Relaxed structures from a DFT study of interstitial O in a stack of monoclinic HfO2(010) between TiN(001) electrodes

They can include metastable forms and reference structures, such as a clean host or a free molecule. Learned potentials proposed many of the starting structures, and made any amorphous part.

A periodic cell (Hf56N60O113Ti60), relaxed in r2SCAN:
289
Lattice="10.59 0 0 3.6134 10.0883 0 0.1023 0.1834 29.9502" pbc="T T T"
Ti 3.286 1.344 0.027
N 10.058 4.435 0.007
Ti 8.02 4.856 0.028
N 5.953 5.261 0.032
Ti 3.889 5.764 -0.001
N 12.414 6.111 0.03
Ti 6.275 7.366 0.029
Ti 8.646 9.053 0.007
N 6.571 9.437 0.025
N 9.408 0.2 0.069
Ti 7.371 0.619 0.051
N 5.302 1.046 0.071
Ti 9.695 2.319 0.075
Ti 5.699 3.134 0.057
Ti 1.474 4.067 0.069
N 10.705 8.621 0.069
Ti 4.467 9.797 0.07
Ti 12.69 8.204 0.171
N 7.367 0.632 2.14
N 3.257 1.459 2.095
Ti 1.202 1.877 2.098
N 9.736 2.319 2.123
Ti 7.684 2.743 2.136
N 5.63 3.15 2.12
Ti 3.576 3.578 2.079
N 1.516 3.981 2.116
Ti 10.055 4.426 2.124
N 7.996 4.838 2.109
Ti 5.943 5.256 2.116
N 3.888 5.667 2.104
Ti 12.414 6.067 2.145
N 10.362 6.514 2.124
Ti 8.303 6.933 2.119
N 6.261 7.342 2.11
Ti 4.218 7.751 2.107
N 12.729 8.19 2.132
N 8.613 9.031 2.128
Ti 6.576 9.437 2.137
N 4.503 9.862 2.123
Ti 9.42 0.232 2.158
Ti 5.305 1.038 2.154
Ti 10.645 8.611 2.178
N 9.419 0.199 4.241
Ti 3.255 1.462 4.23
N 1.199 1.876 4.211
Ti 9.732 2.304 4.226
N 7.677 2.724 4.246
Ti 5.62 3.149 4.231
N 3.568 3.556 4.225
Ti 1.514 3.983 4.222
N 10.045 4.404 4.248
N 5.936 5.238 4.243
N 12.417 6.078 4.248
N 8.304 6.923 4.248
Ti 6.247 7.332 4.246
N 4.193 7.755 4.226
Ti 12.729 8.177 4.237
N 10.67 8.609 4.25
N 6.557 9.44 4.245
Ti 4.498 9.856 4.228
Ti 7.364 0.629 4.256
N 5.309 1.04 4.256
Ti 7.989 4.827 4.25
Ti 3.885 5.649 4.25
Ti 10.357 6.497 4.269
Ti 8.614 9.02 4.26
Ti 9.421 0.197 6.33
N 3.253 1.447 6.347
Ti 1.203 1.876 6.308
N 9.722 2.29 6.336
N 1.508 3.97 6.35
Ti 4.196 7.742 6.34
N 12.728 8.175 6.348
Ti 10.662 8.602 6.332
N 4.496 9.851 6.329
N 7.365 0.617 6.381
Ti 5.315 1.041 6.359
Ti 7.658 2.723 6.352
N 5.612 3.132 6.394
Ti 3.559 3.529 6.352
Ti 10.034 4.378 6.379
N 7.981 4.813 6.374
Ti 5.932 5.222 6.374
N 3.878 5.639 6.36
Ti 12.413 6.073 6.363
N 10.36 6.494 6.353
Ti 8.306 6.918 6.39
N 6.243 7.326 6.356
N 8.611 9.025 6.363
Ti 6.547 9.436 6.361
Ti 3.229 1.465 8.42
N 1.194 1.865 8.386
Ti 9.731 2.218 8.409
N 7.655 2.714 8.44
Ti 1.516 3.903 8.419
Ti 7.919 4.769 8.447
Ti 3.878 5.609 8.429
Ti 10.411 6.535 8.377
Ti 6.203 7.297 8.417
N 4.198 7.731 8.411
Ti 12.739 8.231 8.441
N 10.665 8.594 8.417
Ti 8.652 9.083 8.412
Ti 4.456 9.876 8.385
N 9.419 0.184 8.513
Ti 7.382 0.595 8.494
N 5.326 1.029 8.543
N 3.532 3.506 8.478
N 10.02 4.366 8.539
N 12.423 6.089 8.526
N 8.348 6.936 8.528
N 6.525 9.42 8.522
Ti 5.595 3.095 8.551
N 5.912 5.216 8.594
O 9.761 2.194 10.432
O 3.289 1.312 10.522
O 12.026 4.112 10.534
O 3.741 5.325 10.514
O 6.473 7.292 10.522
O 12.733 8.25 10.488
O 8.461 9.111 10.541
O 4.422 9.905 10.457
O 7.509 0.456 10.553
O 7.995 5.017 10.557
O 10.441 6.324 10.593
O 5.352 3.101 10.664
Hf 9.915 4.123 10.758
Hf 8.523 7.058 10.757
Hf 6.312 9.439 10.774
Hf 12.535 6.321 10.864
Hf 9.521 0.195 11.104
Hf 3.227 3.209 11.33
Hf 5.705 5.332 11.307
Hf 5.743 0.991 11.362
O 4.958 6.843 12.374
O 6.831 1.872 12.744
O 4.184 1.74 12.836
O 9.724 4.238 12.791
O 4.292 4.303 12.765
O 12.507 6.162 12.832
O 8.59 6.84 12.819
O 6.147 9.41 12.811
O 9.649 1.441 12.868
O 1.915 3.207 12.922
O 6.756 4.661 12.932
O 13.647 9.057 12.887
O 9.203 9.582 12.933
Hf 5.657 2.997 13.81
Hf 4.692 8.108 13.759
Hf 10.815 2.879 13.868
Hf 9.849 8.018 13.98
Hf 8.289 5.133 14.148
Hf 3.875 0.206 14.202
Hf 2.887 5.076 14.197
Hf 9.253 0.165 14.391
O 4.495 6.308 14.896
O 9.91 6.266 14.985
O 10.82 1.231 15.099
O 5.446 1.297 15.101
O 11.324 8.924 15.109
O 6.873 3.818 15.35
O 1.506 3.856 15.332
O 6.034 8.876 15.302
O 4.195 3.802 15.392
O 9.489 3.785 15.355
O 8.645 8.816 15.361
O 3.405 8.864 15.478
O 2.861 1.261 15.641
O 7.273 6.3 15.587
O 8.163 1.273 15.732
O 12.602 6.266 15.716
Hf 5.558 5.248 16.301
Hf 6.483 0.232 16.409
Hf 10.906 5.21 16.407
Hf 1.246 0.117 16.473
Hf 2.933 2.942 16.839
Hf 7.343 7.934 16.828
Hf 8.199 2.984 16.861
Hf 12.693 7.927 16.864
O 5.613 6.933 17.486
O 10.926 6.945 17.51
O 1.25 1.86 17.572
O 6.532 1.874 17.598
O 4.347 4.339 17.89
O 9.637 4.328 17.888
O 3.534 9.364 17.948
O 8.814 9.368 17.867
O 11.475 9.359 17.92
O 1.695 4.333 17.96
O 6.978 4.355 17.967
O 6.186 9.351 17.965
O 3.872 1.876 18.307
O 9.144 1.882 18.323
O 2.985 6.914 18.347
O 8.281 6.909 18.313
Hf 10.868 2.934 18.987
Hf 5.576 2.968 19
Hf 4.73 7.963 19.021
Hf 10.01 7.984 18.981
Hf 3.844 0.154 19.423
Hf 9.115 0.152 19.415
Hf 2.989 5.165 19.437
Hf 8.27 5.168 19.439
O 5.548 1.223 20.142
O 10.831 1.208 20.102
O 4.717 6.226 20.102
O 10.005 6.246 20.102
O 1.566 3.79 20.466
O 6.864 3.781 20.487
O 11.288 8.845 20.465
O 5.996 8.852 20.462
O 4.212 3.798 20.58
O 9.496 3.784 20.556
O 3.35 8.841 20.559
O 8.652 8.851 20.555
O 2.905 1.191 20.904
O 7.33 6.242 20.888
O 12.669 6.239 20.929
O 8.195 1.186 20.952
Hf 1.15 0.186 21.569
Hf 6.46 0.159 21.599
Hf 5.641 5.174 21.596
Hf 10.925 5.178 21.558
Hf 2.928 2.883 22.038
Hf 7.344 7.955 21.986
Hf 12.657 7.974 22.004
Hf 8.257 2.888 22.088
O 1.19 1.895 22.689
O 5.607 6.914 22.704
O 10.956 6.865 22.735
O 6.502 1.82 22.832
O 9.641 4.373 23.033
O 3.475 9.43 23.049
O 1.777 4.291 23.099
O 4.352 4.308 23.116
O 6.97 4.274 23.101
O 11.435 9.33 23.112
O 6.151 9.37 23.075
O 8.76 9.372 23.099
O 8.272 6.884 23.432
O 9.298 1.855 23.541
O 3.768 1.855 23.605
O 2.979 6.988 23.572
Hf 4.73 8.132 24.141
Hf 10.91 3.064 24.193
Hf 9.963 7.922 24.156
Hf 5.496 2.911 24.257
Hf 3.031 5.24 24.539
Hf 8.195 5.163 24.583
Hf 7.368 10.092 24.626
Hf 12.636 10.127 24.636
O 5.219 1.263 25.535
O 11.895 4.822 25.473
O 4.739 6.578 25.527
O 0.927 1.856 25.638
O 9.391 3.786 25.629
O 6.819 3.921 25.602
O 9.638 6.359 25.58
O 8.573 8.726 25.599
O 11.168 8.892 25.563
O 5.882 9.07 25.618
O 4.166 3.986 25.732
O 3.313 8.881 25.681
O 7.982 1.357 25.763
Hf 10.013 10.146 26.623
Hf 6.03 5.418 26.907
Hf 10.546 4.858 27.028
Hf 7.921 2.856 27.209
Hf 8.496 7.259 27.224
Hf 4.58 8.128 27.186
Hf 1.159 1.809 27.619
O 8.121 5.052 27.741
O 3.186 1.795 27.808
Hf 3.723 3.724 27.763
O 6.437 7.344 27.757
O 9.878 2.779 27.889
O 5.838 3.494 27.894
O 1.643 4.009 27.89
O 4.123 5.903 27.857
O 10.381 6.632 27.938
O 4.498 9.969 27.944
O 8.914 9.141 27.99
O 7.344 1.067 28.062
N 4.275 7.961 29.782
N 1.282 2.031 29.899
N 7.801 2.944 29.913
N 3.686 3.758 29.893
Ti 10.49 6.719 29.944
N 8.413 7.123 29.884

A periodic cell (Hf56N60O113Ti60), relaxed in r2SCAN:
289
Lattice="10.59 0 0 3.6134 10.0883 0 0.1023 0.1834 29.9502" pbc="T T T"
Ti 7.367 0.638 0.048
Ti 3.283 1.364 0.025
N 10.055 4.455 -0.002
Ti 8.018 4.876 0.022
N 5.95 5.281 0.024
N 12.411 6.133 0.025
Ti 6.272 7.385 0.025
Ti 8.64 9.075 0.002
N 6.567 9.457 0.019
N 9.404 0.222 0.063
N 5.298 1.067 0.066
Ti 9.692 2.34 0.071
Ti 5.696 3.155 0.054
Ti 1.471 4.09 0.065
N 10.701 8.643 0.062
Ti 4.465 9.817 0.067
Ti 12.686 8.228 0.164
N 7.363 0.658 2.131
Ti 5.3 1.064 2.15
N 3.253 1.485 2.089
Ti 1.199 1.903 2.093
N 9.733 2.345 2.116
Ti 7.682 2.771 2.128
N 5.625 3.176 2.111
Ti 3.571 3.606 2.071
N 1.512 4.007 2.113
Ti 10.053 4.454 2.115
N 7.993 4.863 2.104
Ti 5.939 5.282 2.111
N 3.884 5.693 2.1
Ti 12.411 6.093 2.14
N 10.359 6.54 2.118
Ti 8.3 6.956 2.111
N 6.257 7.366 2.105
Ti 4.214 7.777 2.098
N 12.726 8.215 2.125
N 8.608 9.055 2.12
Ti 6.57 9.461 2.128
N 4.499 9.888 2.117
Ti 9.417 0.256 2.152
Ti 10.642 8.634 2.17
N 9.414 0.23 4.23
Ti 7.361 0.662 4.246
N 5.304 1.073 4.239
Ti 3.249 1.494 4.219
N 1.195 1.907 4.204
Ti 9.728 2.336 4.216
N 7.672 2.757 4.235
Ti 5.613 3.185 4.211
N 3.564 3.587 4.222
Ti 1.511 4.014 4.22
N 10.041 4.435 4.242
Ti 7.986 4.857 4.246
N 5.933 5.27 4.237
Ti 3.882 5.681 4.249
N 12.413 6.11 4.244
N 8.3 6.954 4.24
Ti 6.244 7.363 4.24
N 4.189 7.786 4.218
Ti 12.724 8.209 4.229
N 10.665 8.639 4.24
N 6.553 9.47 4.236
Ti 4.495 9.885 4.219
Ti 10.352 6.527 4.262
Ti 8.61 9.047 4.252
Ti 9.418 0.233 6.315
Ti 5.304 1.088 6.327
N 3.246 1.485 6.334
Ti 1.199 1.912 6.298
N 9.717 2.326 6.33
Ti 7.649 2.765 6.337
N 1.507 4.005 6.343
N 10.357 6.528 6.349
Ti 4.193 7.777 6.333
N 12.723 8.212 6.339
Ti 10.659 8.638 6.321
N 8.607 9.062 6.343
N 4.491 9.887 6.318
N 7.358 0.657 6.362
N 5.605 3.174 6.386
Ti 3.558 3.568 6.356
Ti 10.034 4.411 6.378
N 7.977 4.848 6.362
Ti 5.924 5.258 6.363
N 3.873 5.677 6.36
Ti 12.41 6.109 6.36
Ti 8.303 6.946 6.383
N 6.24 7.361 6.351
Ti 6.543 9.471 6.355
Ti 3.231 1.481 8.409
N 1.186 1.9 8.369
Ti 9.735 2.243 8.405
N 7.645 2.756 8.427
Ti 1.507 3.948 8.402
Ti 7.922 4.797 8.424
Ti 3.879 5.678 8.432
Ti 10.403 6.572 8.376
Ti 6.211 7.355 8.413
N 4.191 7.777 8.402
Ti 12.724 8.278 8.427
N 10.659 8.642 8.407
Ti 8.657 9.116 8.372
Ti 4.449 9.905 8.375
N 9.408 0.223 8.477
Ti 7.356 0.681 8.457
N 5.308 1.076 8.461
N 3.519 3.548 8.505
N 10.019 4.396 8.542
N 12.418 6.133 8.531
N 8.346 6.965 8.535
N 6.529 9.458 8.534
Ti 5.581 3.137 8.603
N 5.917 5.272 8.568
O 9.796 2.203 10.442
O 4.39 9.916 10.449
O 7.546 0.651 10.505
O 3.216 1.342 10.485
O 12.052 4.178 10.547
O 3.777 5.48 10.539
O 6.466 7.352 10.529
O 12.695 8.293 10.483
O 8.554 9.111 10.501
O 5.33 3.339 10.575
O 7.975 5.02 10.572
O 10.431 6.353 10.588
Hf 9.948 4.124 10.756
Hf 8.495 7.024 10.779
Hf 6.263 9.513 10.781
Hf 12.533 6.362 10.863
Hf 9.482 0.185 11.158
Hf 3.245 3.217 11.207
Hf 5.77 5.275 11.264
Hf 6.003 0.29 11.677
O 5.21 6.701 12.558
O 4.797 1.611 12.652
O 1.911 2.702 12.723
O 9.797 4.147 12.791
O 4.162 4.21 12.821
O 8.667 6.647 12.809
O 6.058 9.524 12.829
O 9.436 1.401 12.887
O 6.787 4.32 12.901
O 12.532 6.155 12.852
O 3.25 9.027 12.865
O 11.109 9.486 12.866
O 8.654 9.14 12.98
Hf 10.877 2.712 13.797
Hf 4.772 8.09 13.78
Hf 5.495 3.066 13.931
Hf 9.955 7.979 13.958
Hf 8.339 5.044 14.131
Hf 2.917 5.179 14.273
Hf 12.739 10.039 14.301
Hf 7.447 10.169 14.269
O 10.807 1.079 14.996
O 5.501 1.22 15.006
O 9.955 6.214 14.957
O 4.513 6.269 14.992
O 1.54 3.834 15.213
O 6.078 8.843 15.312
O 9.502 3.723 15.36
O 4.225 3.757 15.402
O 6.868 3.768 15.366
O 8.7 8.802 15.428
O 11.312 8.768 15.365
O 3.397 8.756 15.476
O 7.319 6.248 15.602
O 2.863 1.244 15.657
O 8.176 1.18 15.717
O 12.601 6.232 15.78
Hf 6.488 0.162 16.441
Hf 5.619 5.225 16.375
Hf 10.905 5.156 16.395
Hf 4.808 10.177 16.453
Hf 8.213 2.908 16.84
Hf 2.913 2.898 16.86
Hf 7.388 7.9 16.858
Hf 12.669 7.922 16.902
O 1.196 1.845 17.52
O 5.654 6.903 17.522
O 6.502 1.846 17.572
O 10.919 6.875 17.556
O 1.698 4.285 17.944
O 4.348 4.303 17.893
O 9.636 4.285 17.889
O 3.52 9.342 17.945
O 8.81 9.331 17.913
O 6.988 4.309 17.971
O 6.181 9.328 17.955
O 11.453 9.332 17.996
O 3.841 1.849 18.322
O 9.124 1.844 18.343
O 8.29 6.867 18.337
O 2.994 6.886 18.374
Hf 5.576 2.93 19.01
Hf 10.856 2.907 18.996
Hf 4.728 7.942 19.029
Hf 10.018 7.939 19.015
Hf 9.11 0.124 19.449
Hf 2.991 5.143 19.444
Hf 7.448 10.2 19.432
Hf 8.274 5.122 19.451
O 5.55 1.188 20.139
O 10.846 1.177 20.094
O 4.722 6.198 20.106
O 9.997 6.207 20.134
O 6.863 3.749 20.491
O 1.565 3.768 20.459
O 5.997 8.826 20.463
O 11.287 8.809 20.507
O 9.499 3.742 20.562
O 4.214 3.77 20.582
O 3.354 8.816 20.569
O 8.649 8.82 20.574
O 2.912 1.162 20.918
O 7.332 6.209 20.896
O 12.676 6.211 20.945
O 8.197 1.158 20.973
Hf 6.455 0.134 21.616
Hf 1.153 0.165 21.582
Hf 10.932 5.15 21.576
Hf 5.641 5.151 21.602
Hf 2.93 2.86 22.041
Hf 7.344 7.925 21.995
Hf 12.657 7.95 22.021
Hf 8.254 2.864 22.104
O 1.184 1.879 22.688
O 5.605 6.892 22.709
O 6.496 1.803 22.838
O 10.963 6.839 22.754
O 9.636 4.355 23.037
O 1.777 4.268 23.101
O 4.348 4.291 23.116
O 6.968 4.255 23.108
O 6.152 9.348 23.076
O 11.435 9.312 23.128
O 3.476 9.413 23.057
O 8.76 9.355 23.107
O 8.278 6.867 23.436
O 9.297 1.839 23.55
O 3.764 1.84 23.61
O 2.981 6.972 23.588
Hf 10.906 3.051 24.203
Hf 9.968 7.908 24.167
Hf 4.732 8.116 24.152
Hf 5.492 2.902 24.266
Hf 3.025 5.221 24.543
Hf 8.192 5.154 24.59
Hf 7.367 10.079 24.631
Hf 12.638 10.114 24.649
O 5.217 1.253 25.538
O 11.885 4.807 25.469
O 4.747 6.565 25.531
O 0.918 1.839 25.639
O 9.386 3.78 25.631
O 6.812 3.92 25.608
O 9.636 6.35 25.585
O 8.575 8.716 25.601
O 11.17 8.882 25.577
O 5.881 9.066 25.62
O 4.158 3.973 25.729
O 3.314 8.867 25.689
O 7.984 1.351 25.767
Hf 10.015 10.144 26.626
Hf 6.03 5.425 26.911
Hf 10.536 4.863 27.035
Hf 7.918 2.859 27.212
Hf 8.494 7.264 27.23
Hf 4.574 8.129 27.203
Hf 1.158 1.818 27.622
O 8.125 5.058 27.739
O 3.183 1.807 27.806
Hf 3.719 3.735 27.768
O 6.436 7.353 27.758
O 9.877 2.79 27.888
O 5.835 3.504 27.894
O 1.641 4.024 27.887
O 4.118 5.916 27.853
O 10.382 6.645 27.935
O 4.496 9.98 27.94
O 8.905 9.153 27.988
O 7.337 1.076 28.061
N 4.272 7.98 29.768
N 1.279 2.051 29.894
N 7.799 2.963 29.904
N 3.682 3.778 29.891
Ti 3.986 5.967 29.945
Ti 10.488 6.74 29.94
N 8.41 7.142 29.875

A periodic cell (Hf56N60O112Ti60), relaxed in r2SCAN:
288
Lattice="10.59 0 0 3.6134 10.0883 0 0.1023 0.1834 29.9502" pbc="T T T"
Ti 3.276 1.353 0.034
N 10.051 4.441 0.016
Ti 8.012 4.863 0.034
N 5.945 5.269 0.039
Ti 3.881 5.772 0.005
N 12.407 6.117 0.036
Ti 10.381 6.539 0
Ti 6.266 7.372 0.034
Ti 8.638 9.06 0.012
N 6.564 9.442 0.03
N 9.4 0.207 0.074
Ti 7.363 0.626 0.055
N 5.295 1.053 0.078
Ti 9.688 2.325 0.082
Ti 5.691 3.14 0.064
Ti 1.466 4.073 0.075
N 10.697 8.627 0.076
Ti 4.463 9.801 0.078
Ti 12.683 8.212 0.178
N 3.249 1.466 2.103
Ti 1.192 1.883 2.106
N 9.727 2.327 2.131
Ti 7.675 2.75 2.144
N 5.621 3.156 2.126
Ti 3.568 3.583 2.087
N 1.507 3.989 2.123
Ti 10.046 4.433 2.132
N 7.987 4.845 2.115
Ti 5.934 5.263 2.123
N 3.878 5.675 2.111
N 10.354 6.522 2.131
Ti 8.296 6.94 2.127
N 6.253 7.35 2.116
Ti 4.208 7.761 2.114
N 12.72 8.198 2.142
N 8.604 9.039 2.132
Ti 6.567 9.446 2.143
N 4.494 9.87 2.132
Ti 9.413 0.239 2.159
N 7.358 0.639 2.151
Ti 5.295 1.046 2.157
Ti 12.405 6.077 2.152
Ti 10.638 8.619 2.185
Ti 3.244 1.47 4.237
N 1.189 1.884 4.222
Ti 9.722 2.31 4.233
Ti 5.607 3.159 4.234
N 3.557 3.565 4.232
Ti 1.505 3.992 4.232
N 5.926 5.248 4.25
N 4.183 7.764 4.236
Ti 12.721 8.188 4.247
Ti 4.489 9.864 4.23
N 9.409 0.207 4.255
Ti 7.354 0.638 4.267
N 5.298 1.049 4.265
N 7.666 2.733 4.253
N 10.035 4.413 4.255
Ti 7.978 4.835 4.257
Ti 3.875 5.66 4.259
N 12.407 6.087 4.257
Ti 10.347 6.506 4.276
N 8.294 6.932 4.255
Ti 6.236 7.342 4.259
N 10.661 8.617 4.258
Ti 8.604 9.028 4.261
N 6.546 9.449 4.256
Ti 1.189 1.884 6.321
N 9.71 2.301 6.346
Ti 10.653 8.606 6.34
N 4.49 9.86 6.338
Ti 9.415 0.205 6.361
N 7.351 0.63 6.386
Ti 5.297 1.051 6.378
N 3.238 1.458 6.354
Ti 7.645 2.739 6.354
N 5.599 3.143 6.4
Ti 3.544 3.541 6.359
N 1.497 3.98 6.357
Ti 10.026 4.386 6.386
N 7.969 4.827 6.378
Ti 5.916 5.231 6.381
N 3.865 5.65 6.369
Ti 12.404 6.084 6.374
N 10.35 6.502 6.36
Ti 8.295 6.931 6.396
N 6.231 7.336 6.362
Ti 4.183 7.755 6.356
N 12.716 8.186 6.36
N 8.599 9.035 6.371
Ti 6.535 9.445 6.375
Ti 7.368 0.618 8.432
Ti 3.234 1.468 8.428
N 1.179 1.875 8.402
Ti 9.712 2.231 8.419
Ti 1.501 3.91 8.424
Ti 7.91 4.766 8.446
Ti 3.863 5.621 8.438
Ti 10.404 6.555 8.383
Ti 6.188 7.304 8.417
N 4.183 7.747 8.435
N 10.654 8.611 8.441
Ti 8.658 9.09 8.42
Ti 4.417 9.9 8.404
N 7.644 2.729 8.451
N 3.518 3.516 8.488
N 10.007 4.375 8.545
N 12.41 6.103 8.541
N 8.339 6.946 8.533
Ti 12.724 8.243 8.451
N 6.517 9.427 8.524
N 9.381 0.203 8.583
N 5.319 1.038 8.593
Ti 5.579 3.114 8.553
N 5.901 5.226 8.605
O 3.315 1.307 10.541
O 9.72 2.196 10.459
O 12.01 4.122 10.543
O 3.727 5.341 10.525
O 6.465 7.293 10.522
O 12.685 8.289 10.529
O 8.448 9.112 10.542
O 4.437 9.937 10.484
O 5.312 3.124 10.649
O 7.984 5.024 10.56
O 10.432 6.33 10.605
Hf 9.904 4.128 10.761
Hf 8.517 7.05 10.754
Hf 6.314 9.412 10.759
Hf 12.524 6.34 10.869
Hf 9.586 0.196 11.104
Hf 5.584 1.002 11.264
Hf 3.206 3.236 11.322
Hf 5.707 5.32 11.297
O 4.989 6.822 12.389
O 6.805 1.831 12.557
O 4.184 1.737 12.822
O 9.734 4.23 12.792
O 4.307 4.288 12.759
O 12.529 6.148 12.832
O 8.584 6.829 12.816
O 6.163 9.398 12.803
O 9.641 1.431 12.876
O 1.92 3.195 12.921
O 6.779 4.626 12.91
O 13.704 9.055 12.883
O 9.172 9.57 12.903
Hf 5.702 2.957 13.751
Hf 4.723 8.093 13.767
Hf 10.823 2.869 13.871
Hf 9.856 8.02 13.951
Hf 8.302 5.127 14.141
Hf 3.892 0.187 14.187
Hf 2.912 5.063 14.2
Hf 9.278 0.137 14.388
O 4.511 6.291 14.9
O 5.499 1.278 15.045
O 9.927 6.265 14.966
O 10.851 1.211 15.086
O 11.337 8.913 15.091
O 1.524 3.844 15.329
O 6.895 3.794 15.32
O 6.057 8.865 15.296
O 4.222 3.776 15.376
O 9.508 3.781 15.352
O 8.664 8.81 15.352
O 3.428 8.843 15.479
O 7.288 6.284 15.581
O 2.9 1.242 15.651
O 8.19 1.259 15.721
O 12.619 6.255 15.714
Hf 5.578 5.221 16.29
Hf 6.502 0.219 16.394
Hf 10.919 5.207 16.397
Hf 1.268 0.108 16.473
Hf 2.951 2.933 16.829
Hf 7.359 7.921 16.821
Hf 8.214 2.973 16.85
Hf 12.709 7.915 16.863
O 5.629 6.917 17.476
O 10.938 6.938 17.503
O 1.262 1.853 17.562
O 6.537 1.866 17.574
O 4.36 4.328 17.879
O 9.65 4.321 17.881
O 3.551 9.355 17.944
O 8.829 9.359 17.858
O 11.49 9.352 17.909
O 1.708 4.325 17.955
O 6.992 4.342 17.953
O 6.203 9.336 17.96
O 3.881 1.869 18.307
O 9.153 1.874 18.317
O 2.998 6.904 18.345
O 8.295 6.9 18.307
Hf 10.881 2.927 18.98
Hf 5.588 2.956 18.992
Hf 4.746 7.949 19.013
Hf 10.022 7.977 18.975
Hf 3.856 0.145 19.419
Hf 9.128 0.144 19.41
Hf 2.999 5.154 19.433
Hf 8.283 5.159 19.431
O 5.565 1.212 20.131
O 10.844 1.201 20.094
O 4.729 6.215 20.095
O 10.015 6.238 20.096
O 1.576 3.781 20.461
O 6.875 3.773 20.477
O 9.507 3.776 20.549
O 6.008 8.843 20.455
O 8.664 8.842 20.55
O 11.301 8.838 20.457
O 4.223 3.788 20.574
O 3.363 8.833 20.553
O 2.919 1.181 20.902
O 8.209 1.177 20.949
O 7.341 6.233 20.882
O 12.68 6.23 20.924
Hf 1.16 0.178 21.564
Hf 6.472 0.152 21.595
Hf 5.651 5.165 21.591
Hf 10.934 5.171 21.554
Hf 2.936 2.876 22.034
Hf 7.353 7.947 21.98
Hf 12.667 7.966 21.999
Hf 8.266 2.881 22.083
O 1.197 1.887 22.685
O 5.615 6.906 22.698
O 10.964 6.859 22.73
O 6.508 1.814 22.826
O 9.648 4.366 23.027
O 3.484 9.424 23.044
O 1.783 4.283 23.095
O 4.359 4.301 23.111
O 6.978 4.266 23.096
O 11.444 9.324 23.106
O 6.16 9.361 23.069
O 8.768 9.365 23.093
O 8.28 6.877 23.428
O 9.304 1.85 23.539
O 3.774 1.849 23.603
O 2.987 6.981 23.566
Hf 4.737 8.126 24.136
Hf 10.915 3.059 24.191
Hf 9.97 7.916 24.152
Hf 5.501 2.905 24.254
Hf 3.036 5.234 24.536
Hf 8.199 5.159 24.581
Hf 7.375 10.086 24.622
Hf 12.641 10.123 24.633
O 5.225 1.257 25.532
O 11.899 4.82 25.47
O 4.741 6.574 25.523
O 0.926 1.857 25.642
O 9.394 3.784 25.625
O 6.821 3.917 25.6
O 9.64 6.356 25.579
O 8.579 8.722 25.596
O 11.172 8.889 25.559
O 5.885 9.068 25.613
O 4.169 3.983 25.731
O 3.318 8.878 25.675
O 7.991 1.35 25.767
Hf 10.017 10.141 26.623
Hf 6.029 5.418 26.902
Hf 10.546 4.86 27.024
Hf 7.919 2.856 27.21
Hf 8.494 7.259 27.223
Hf 4.58 8.129 27.185
Hf 1.154 1.811 27.624
O 8.116 5.053 27.74
O 3.18 1.801 27.814
Hf 3.719 3.729 27.767
O 6.435 7.344 27.756
O 9.874 2.784 27.893
O 5.834 3.501 27.897
O 1.639 4.014 27.893
O 4.121 5.909 27.857
O 10.376 6.631 27.942
O 4.493 9.97 27.946
O 8.912 9.142 27.991
O 7.334 1.073 28.065
N 4.269 7.966 29.789
N 1.275 2.038 29.905
N 7.794 2.95 29.921
N 3.679 3.765 29.897
N 8.406 7.128 29.89
